Relaxed surfaces of Ba2Ga6O11 (Pnnm)

Miller indices refer to the conventional cell with roughly a = 5.2 Å, b = 23.2 Å, c = 8.9 Å. A slab's termination, or an adsorbate's site, needn't be the most stable one. Unless it was free, the lattice is the bulk crystal's, which may come from another functional.

A (010) slab (8 Ba, 24 Ga and 44 O atoms), relaxed in r2SCAN with the first 42 atoms held:
76
Lattice="5.0961 0 0 0 8.8046 0 0 0 37.2468" pbc="T T F"
Ba 2.007 0 12.799
O 0.032 2.825 13.09
Ba 2.378 4.402 13.139
O 0.032 5.979 13.09
O 4.789 0 14.201
Ga 4.517 1.812 14.477
Ga 4.517 6.992 14.477
O 2.69 2.085 14.553
O 2.69 6.72 14.553
O 0.142 2.318 16.093
O 0.142 6.487 16.093
Ga 1.969 2.59 16.17
Ga 1.969 6.214 16.17
O 2.241 4.402 16.446
Ba 4.926 0 17.507
O 2.58 1.577 17.557
O 2.58 7.227 17.557
Ba 4.555 4.402 17.848
Ga 2.496 1.579 19.399
Ga 2.496 7.226 19.399
O 3.427 0 19.817
O 0.735 1.437 19.946
O 0.735 7.367 19.946
O 3.454 3.015 19.968
O 3.454 5.79 19.968
O 0.877 4.402 20.061
Ga 0 0 21.073
Ga 0 2.93 21.073
Ga 2.548 4.402 21.073
Ga 0 5.875 21.073
O 4.219 4.402 22.084
O 4.361 1.437 22.2
O 1.642 3.015 22.177
O 1.642 5.79 22.177
O 4.361 7.367 22.2
O 1.669 0 22.328
Ga 2.6 1.579 22.747
Ga 2.6 7.226 22.747
Ba 0.541 4.402 24.298
Ba 0.17 0 24.638
O 2.516 1.577 24.589
O 2.516 7.227 24.589
O 4.225 4.402 8.146
Ga 0.05 2.852 8.228
Ga 0.05 5.953 8.228
O 4.209 1.391 8.422
O 4.209 7.414 8.422
O 1.807 2.969 8.477
O 1.807 5.836 8.477
O 1.661 0 8.577
Ga 0.018 0 9.523
Ga 2.56 1.428 9.481
Ga 2.542 4.402 9.541
Ga 2.56 7.377 9.481
O 3.462 0 10.555
O 3.331 2.977 10.625
O 3.331 5.828 10.625
O 0.928 1.398 10.681
O 0.928 7.406 10.681
O 0.874 4.402 10.816
Ga 5.053 2.808 11.262
Ga 5.053 5.996 11.262
O 2.808 4.402 25.715
Ga 3.114 2.603 25.961
Ga 3.114 6.202 25.961
O 4.95 2.435 26.069
O 4.95 6.369 26.069
O 0.326 0 27.546
O 2.405 2.126 27.599
O 2.405 6.678 27.599
Ga 0.581 1.855 27.676
Ga 0.581 6.949 27.676
Ba 3.387 4.402 28.932
Ba 3.342 0 29.02
O 4.883 2.374 29.209
O 4.883 6.431 29.209

A (010) slab (8 Ba, 24 Ga and 44 O atoms), relaxed in r2SCAN:
76
Lattice="5.0961 0 0 0 8.8046 0 0 0 37.258" pbc="T T F"
O 0.082 2.311 7.987
O 0.082 6.493 7.987
O 2.311 4.402 8.246
Ga 1.746 2.691 8.259
Ga 1.746 6.114 8.259
Ba 4.867 0 9.158
O 2.644 1.604 9.366
O 2.644 7.2 9.366
Ba 4.455 4.402 9.67
Ga 2.517 1.566 11.227
Ga 2.517 7.239 11.227
O 3.455 0 11.609
O 0.756 1.441 11.752
O 3.457 3.011 11.795
O 3.457 5.794 11.795
O 0.756 7.363 11.752
O 0.895 4.402 11.865
Ga 0.021 0 12.863
Ga 0.019 2.93 12.878
Ga 2.559 4.402 12.899
Ga 0.019 5.874 12.878
O 4.24 4.402 13.894
O 4.379 1.434 14
O 1.656 3.015 13.996
O 1.656 5.79 13.996
O 4.379 7.371 14
O 1.692 0 14.129
Ga 2.621 1.578 14.555
Ga 2.621 7.227 14.555
Ba 0.556 4.402 16.11
Ba 0.189 0 16.438
O 2.542 1.573 16.396
O 2.542 7.232 16.396
O 2.877 4.402 17.502
Ga 3.147 2.59 17.782
Ga 3.147 6.214 17.782
O 4.974 2.315 17.859
O 4.974 6.489 17.859
O 2.426 2.087 19.399
O 2.426 6.718 19.399
Ga 0.599 1.812 19.476
Ga 0.599 6.993 19.476
O 0.329 0 19.756
Ba 2.737 4.402 20.82
O 5.09 2.83 20.862
O 5.09 5.975 20.862
Ba 3.104 0 21.148
Ga 0.073 2.824 22.704
Ga 0.073 5.98 22.704
O 4.24 4.402 23.129
O 4.204 1.387 23.262
O 1.831 2.969 23.258
O 1.831 5.836 23.258
O 4.204 7.417 23.262
O 1.692 0 23.364
Ga 0.011 0 24.359
Ga 2.567 1.472 24.38
Ga 2.569 4.402 24.395
Ga 2.567 7.332 24.38
O 3.444 0 25.393
O 0.909 1.392 25.463
O 3.304 2.961 25.506
O 3.304 5.844 25.506
O 0.909 7.413 25.463
O 0.907 4.402 25.649
Ga 5.065 2.836 26.031
Ga 5.065 5.968 26.031
Ba 1.907 0 27.588
O 0.096 2.798 27.892
O 0.096 6.007 27.892
Ba 2.319 4.402 28.1
O 4.859 0 29.012
Ga 4.294 1.712 28.999
Ga 4.294 7.093 28.999
O 2.63 2.091 29.272
O 2.63 6.713 29.272

A (001) slab (16 Ba, 48 Ga and 88 O atoms), relaxed in r2SCAN with the first 76 atoms held:
152
Lattice="5.0961 0 0 0 22.9978 0 0 0 32.0218" pbc="T T F"
O 3.454 1.104 12.302
O 1.642 21.893 12.302
Ga 0 0 12.387
O 3.283 10.372 12.352
O 1.813 12.626 12.352
O 0.032 7.983 12.492
Ga 5.044 9.825 12.494
Ga 0.052 13.173 12.494
O 5.064 15.015 12.492
Ga 1.969 4.903 12.727
Ga 3.127 18.095 12.727
O 0.142 4.98 13
O 4.954 18.018 13
O 2.69 6.519 13.233
O 2.406 16.478 13.233
Ga 4.517 6.596 13.505
Ga 0.579 16.402 13.505
Ga 2.496 1.674 13.739
O 2.58 3.516 13.74
O 2.516 19.482 13.74
Ga 2.6 21.324 13.739
Ga 2.548 11.499 13.845
O 0.735 1.127 13.88
O 0.906 10.394 13.93
O 4.19 12.603 13.93
O 4.361 21.871 13.88
Ga 0 0 15.317
O 3.427 1.255 15.317
Ba 4.926 3.565 15.317
O 4.789 6.872 15.317
Ba 2.007 8.274 15.317
O 3.425 10.487 15.317
Ga 0 11.499 15.317
O 1.671 12.51 15.317
Ba 3.089 14.724 15.317
O 0.307 16.126 15.317
Ba 0.17 19.432 15.317
O 1.669 21.742 15.317
O 0.906 10.394 16.705
O 4.19 12.603 16.705
O 0.735 1.127 16.755
Ga 2.548 11.499 16.79
O 4.361 21.871 16.755
Ga 2.496 1.674 16.896
O 2.58 3.516 16.894
O 2.516 19.482 16.894
Ga 2.6 21.324 16.896
Ga 4.517 6.596 17.129
Ga 0.579 16.402 17.129
O 2.69 6.519 17.402
O 2.406 16.478 17.402
O 0.142 4.98 17.635
O 4.954 18.018 17.635
Ga 1.969 4.903 17.907
Ga 3.127 18.095 17.907
O 0.032 7.983 18.142
Ga 5.044 9.825 18.141
Ga 0.052 13.173 18.141
O 5.064 15.015 18.142
Ga 0 0 18.247
O 3.454 1.104 18.332
O 3.283 10.372 18.282
O 1.813 12.626 18.282
O 1.642 21.893 18.332
Ga 2.548 0 19.72
O 0.877 1.011 19.72
Ba 4.555 3.225 19.72
O 2.241 4.627 19.72
Ba 2.378 7.934 19.72
O 0.879 10.244 19.72
Ga 2.548 11.499 19.72
O 4.217 12.754 19.72
Ba 2.718 15.064 19.72
O 2.855 18.371 19.72
Ba 0.541 19.773 19.72
O 4.219 21.986 19.72
O 1.113 10.494 7.814
O 3.983 12.504 7.814
O 0.672 1.326 8.096
O 4.424 21.672 8.096
Ga 2.548 11.499 8.216
Ga 2.278 1.892 8.431
O 2.924 3.543 8.378
O 2.172 19.455 8.378
Ga 2.819 21.105 8.431
O 2.839 6.597 8.633
Ga 4.613 6.637 8.635
Ga 0.483 16.36 8.635
O 2.257 16.401 8.633
O 0.313 5.085 8.806
O 4.783 17.913 8.806
Ga 2.105 4.976 9.073
Ga 2.991 18.022 9.073
Ga 0.111 9.947 9.221
Ga 4.985 13.051 9.221
Ga 0 0 9.266
O 0.146 8.108 9.371
O 4.95 14.89 9.371
O 3.442 1.054 9.525
O 3.408 10.375 9.547
O 1.688 12.622 9.547
O 1.654 21.944 9.525
Ba 4.599 3.204 10.643
Ba 0.497 19.794 10.643
Ga 2.548 0 10.923
O 2.308 4.743 10.931
Ba 2.417 7.98 10.879
O 0.921 10.265 10.935
O 4.175 12.733 10.935
Ba 2.679 15.018 10.879
O 2.788 18.255 10.931
O 0.881 1.013 10.952
Ga 2.548 11.499 10.95
O 4.215 21.985 10.952
Ga 0 0 21.108
O 3.508 1.112 21.186
O 3.323 10.406 21.222
O 1.773 12.592 21.222
O 1.588 21.886 21.186
O 0.123 7.964 21.345
Ga 5.065 9.796 21.278
Ga 0.031 13.202 21.278
O 4.973 15.034 21.345
Ga 2.06 4.855 21.529
Ga 3.036 18.143 21.529
O 0.218 4.898 21.758
O 4.878 18.099 21.758
O 2.797 6.465 22.06
O 2.299 16.533 22.06
Ga 4.648 6.545 22.349
Ga 0.448 16.453 22.349
O 0.906 1.189 22.725
Ga 2.701 1.648 22.739
Ga 2.396 21.35 22.739
O 4.191 21.808 22.725
O 2.635 3.546 22.757
O 0.976 10.282 22.769
Ga 2.548 11.499 22.772
O 4.12 12.715 22.769
O 2.461 19.452 22.757
Ga 0 0 23.876
Ba 2.119 8.165 23.94
Ga 0 11.499 23.881
Ba 2.977 14.833 23.94
Ba 5.062 3.695 23.989
Ba 0.034 19.302 23.989
O 5.047 6.606 24.119
O 3.595 10.504 24.148
O 1.501 12.494 24.148
O 0.049 16.392 24.119
O 3.771 1.278 24.254
O 1.325 21.719 24.254

A (031) slab (16 Ba, 48 Ga and 88 O atoms), relaxed in r2SCAN with the first 60 atoms held:
152
Lattice="5.0961 0 0 0 35.0226 0 0 0 26.8941" pbc="T T F"
Ga 5.044 4.322 11.346
O 4.954 16.724 11.28
Ga 2.6 21.833 11.346
O 2.69 34.235 11.28
Ba 2.378 1.889 11.736
Ba 0.17 19.401 11.736
O 0.906 5.779 11.86
Ga 0 7.551 11.938
O 1.642 23.291 11.86
Ga 2.548 25.062 11.938
O 4.19 9.322 12.016
O 3.454 26.834 12.016
Ba 2.718 13.212 12.139
Ba 4.926 30.724 12.139
Ga 0.052 10.78 12.529
Ga 2.496 28.291 12.529
O 2.406 15.889 12.595
O 0.142 33.4 12.595
O 0.032 3.111 12.734
O 3.425 6.887 12.7
O 2.516 20.623 12.734
O 4.219 24.398 12.7
Ga 0.579 16.044 12.831
Ga 1.969 33.555 12.831
Ga 2.548 8.661 12.905
Ga 0 26.173 12.905
O 1.813 10.527 13.034
O 0.735 28.038 13.034
O 5.064 14.369 13.212
O 2.58 31.88 13.212
O 0.906 7.872 13.682
O 1.642 25.383 13.682
O 4.217 11.695 13.882
O 3.427 29.207 13.882
O 0.307 17.229 14.23
O 2.241 34.741 14.23
O 2.69 2.709 14.324
O 4.954 20.22 14.324
Ga 4.517 2.965 14.445
Ba 2.007 5.433 14.37
Ga 3.127 20.476 14.445
Ba 0.541 22.944 14.37
Ga 0.052 13.161 14.603
Ga 2.496 30.672 14.603
O 3.283 9.047 14.735
O 4.361 26.558 14.735
Ga 2.548 10.871 14.828
Ga 0 28.382 14.828
O 1.813 12.695 14.922
O 0.735 30.207 14.922
Ga 5.044 8.581 15.054
Ga 2.6 26.093 15.054
Ga 1.969 1.266 15.211
Ga 0.579 18.777 15.211
O 0.142 1.522 15.332
Ba 3.089 16.309 15.287
O 2.406 19.033 15.332
Ba 4.555 33.82 15.287
O 4.789 4.513 15.427
O 2.855 22.024 15.427
O 0.235 0.82 7.881
O 2.313 18.331 7.881
O 3.957 4.79 8.095
O 3.687 22.301 8.095
Ba 0.374 17.15 8.448
Ba 2.174 34.661 8.448
O 5.047 13.712 8.659
O 2.597 31.223 8.659
O 0.396 10.471 8.835
O 2.152 27.982 8.835
Ga 4.967 5.929 8.975
Ga 2.677 23.44 8.975
Ga 3.352 13.956 9.067
Ga 4.292 31.468 9.067
Ga 4.88 1.929 9.187
O 3.062 2.291 9.211
Ga 2.576 4.118 9.173
O 1.665 5.891 9.172
Ga 2.764 19.44 9.187
O 4.582 19.803 9.211
Ga 5.068 21.629 9.173
O 0.883 23.402 9.172
Ba 3.051 9.667 9.34
Ba 4.593 27.178 9.34
Ga 0.584 12.12 9.458
Ga 1.965 29.632 9.458
O 2.454 12.492 9.563
O 2.724 15.542 9.591
O 0.094 30.003 9.563
O 4.92 33.053 9.591
O 0.768 3.417 9.918
O 1.78 20.928 9.918
O 4.17 7.152 10.091
O 3.474 24.664 10.091
O 0.024 0.835 10.77
O 2.524 18.346 10.77
Ga 2.515 6.457 10.935
Ga 0.033 23.968 10.935
O 3.256 4.589 10.955
Ga 3.098 16.655 11.035
O 4.389 22.1 10.955
Ga 4.546 34.166 11.035
O 1.677 8.202 11.184
O 0.871 25.714 11.184
O 0.075 12.155 11.284
O 2.473 29.666 11.284
O 0.894 10.081 15.77
O 1.654 27.593 15.77
O 4.106 13.932 15.991
O 3.538 31.443 15.991
O 0.181 7.291 16.363
O 2.367 24.802 16.363
O 3.292 11.206 16.632
O 4.352 28.718 16.632
O 2.702 0.599 16.813
Ga 4.576 5.704 16.831
Ga 2.491 12.867 16.786
O 4.942 18.11 16.813
Ga 3.069 23.216 16.831
Ga 0.058 30.378 16.786
O 1.439 15.235 17.138
O 1.109 32.746 17.138
O 2.77 5.893 17.241
Ga 5.031 10.806 17.241
O 4.874 23.404 17.241
Ga 2.613 28.317 17.241
O 0.803 12.477 17.614
O 1.745 29.988 17.614
Ba 2.314 8.614 17.714
Ga 4.948 14.041 17.675
Ba 0.235 26.126 17.714
Ga 2.696 31.552 17.675
Ga 0.6 16.891 17.873
Ga 1.948 34.403 17.873
Ba 4.734 2.168 18.131
Ba 2.91 19.679 18.131
Ga 1.963 4.594 18.17
Ga 0.585 22.105 18.17
O 0.188 4.85 18.3
O 2.36 22.361 18.3
O 5 9.506 18.424
O 3.19 13.593 18.443
O 2.644 27.017 18.424
O 4.454 31.104 18.443
O 2.395 2.96 18.581
Ga 2.694 15.373 18.623
O 4.499 15.713 18.579
O 0.153 20.472 18.581
Ga 4.95 32.885 18.623
O 3.145 33.224 18.579
O 2.044 17.062 18.975
O 0.504 34.574 18.975

A (011) slab (16 Ba, 48 Ga and 88 O atoms), relaxed in r2SCAN with the first 68 atoms held:
152
Lattice="5.0961 0 0 0 24.6256 0 0 0 31.9098" pbc="T T F"
O 1.671 11.683 12.589
O 0.877 23.996 12.589
O 2.69 5.343 12.784
O 4.954 17.656 12.784
Ga 1.969 3.653 12.89
Ga 0.579 15.966 12.89
Ga 4.517 5.512 13.011
Ga 0 10.739 12.951
Ga 3.127 17.825 13.011
Ga 2.548 23.052 12.951
O 0.142 3.822 13.117
O 2.406 16.135 13.117
O 3.425 9.794 13.312
O 4.219 22.107 13.312
O 4.19 12.266 13.851
O 3.454 24.579 13.851
Ba 2.007 7.727 14.104
Ba 0.541 20.04 14.104
O 2.58 2.719 14.332
Ga 2.548 11.265 14.326
O 5.064 15.032 14.332
Ga 0 23.578 14.326
O 4.789 6.418 14.605
O 0.906 10.203 14.641
O 2.855 18.731 14.605
O 1.642 22.516 14.641
Ga 2.496 0.999 14.989
Ga 0.052 13.312 14.989
O 0.735 0.539 15.317
O 1.813 12.852 15.317
Ba 4.926 3.33 15.787
Ba 2.718 15.642 15.787
O 3.283 10.746 16.123
O 4.361 23.059 16.123
Ga 5.044 10.185 16.186
Ga 2.6 22.498 16.186
Ga 4.517 6.808 16.396
Ga 3.127 19.121 16.396
O 3.427 1.172 16.613
O 4.217 13.485 16.613
O 2.69 6.834 16.678
O 4.954 19.146 16.678
O 0.032 8.465 16.846
O 2.516 20.778 16.846
Ga 0 0 17.062
Ga 2.548 12.313 17.062
O 2.58 3.847 17.278
O 5.064 16.16 17.278
O 0.142 5.479 17.446
O 2.406 17.792 17.446
O 0.879 11.14 17.511
O 1.669 23.453 17.511
Ga 1.969 5.505 17.728
Ga 0.579 17.818 17.728
Ga 2.496 2.128 17.938
Ga 0.052 14.44 17.938
O 0.735 1.567 18.001
O 1.813 13.879 18.001
Ba 2.378 8.983 18.337
Ba 0.17 21.296 18.337
O 3.283 11.774 18.807
O 4.361 24.087 18.807
Ga 5.044 11.314 19.135
Ga 2.6 23.627 19.135
O 3.454 2.109 19.483
O 2.241 5.895 19.519
O 4.19 14.422 19.483
O 0.307 18.208 19.519
O 3.029 7.669 7.979
O 4.615 19.982 7.979
O 0.167 5.583 8.12
O 2.381 17.896 8.12
Ga 4.747 7.328 8.157
Ga 2.897 19.641 8.157
Ga 4.565 3.967 8.366
O 4.203 10.169 8.38
Ga 3.079 16.279 8.366
O 3.441 22.482 8.38
O 2.806 3.815 8.491
O 4.838 16.128 8.491
Ga 2.717 9.271 8.952
Ga 4.927 21.584 8.952
O 0.28 2.643 9.188
O 2.268 14.956 9.188
O 2.739 0.764 9.376
O 0.792 8.022 9.36
O 4.906 13.076 9.376
O 1.756 20.334 9.36
Ga 2.076 2.412 9.454
Ga 5.058 11.263 9.541
Ga 0.472 14.725 9.454
Ga 2.586 23.576 9.541
O 1.721 10.628 9.817
O 0.827 22.941 9.817
Ba 2.222 5.894 10.102
Ba 0.326 18.207 10.102
O 3.217 8.53 10.716
O 4.427 20.843 10.716
Ga 5.001 8.216 11.005
Ga 2.643 20.529 11.005
O 4.201 11.144 11.237
O 3.443 23.457 11.237
O 2.309 2.864 11.272
O 0.239 15.177 11.272
Ba 4.53 1.302 11.438
Ba 3.115 13.615 11.438
O 0.019 6.438 11.565
Ga 2.517 10.207 11.577
O 2.529 18.751 11.565
Ga 0.031 22.519 11.577
O 0.909 9.162 12.171
O 1.639 21.475 12.171
Ga 5.047 0.963 19.727
Ga 2.597 13.276 19.727
Ba 4.532 4.547 19.785
Ba 3.112 16.86 19.785
O 0.1 9.716 20.007
O 2.448 22.028 20.007
O 1.667 0.173 20.25
O 0.881 12.485 20.25
Ga 1.915 6.861 21.029
O 2.67 8.523 21.009
Ga 0.633 19.174 21.029
O 4.974 20.836 21.009
O 1.217 3.037 21.09
O 0.065 6.87 21.145
O 1.331 15.35 21.09
O 2.484 19.183 21.145
Ga 2.624 1.566 21.31
Ga 4.496 8.634 21.321
Ga 5.02 13.879 21.31
Ga 3.148 20.947 21.321
O 4.353 0.748 21.516
O 3.291 13.06 21.516
O 3.613 3.122 22.217
O 4.031 15.435 22.217
Ba 1.644 10.91 22.354
Ba 0.904 23.223 22.354
Ga 2.098 4.063 22.533
O 2.445 5.893 22.543
Ga 0.45 16.376 22.533
O 0.103 18.206 22.543
Ga 0.17 2.254 22.584
Ga 2.378 14.567 22.584
O 1.595 1.073 22.884
O 0.953 13.386 22.884
O 4.949 9.038 23.023
O 2.696 21.351 23.023
Ba 4.856 6.358 23.64
Ba 2.788 18.671 23.64
O 0.713 3.83 23.67
O 1.835 16.142 23.67
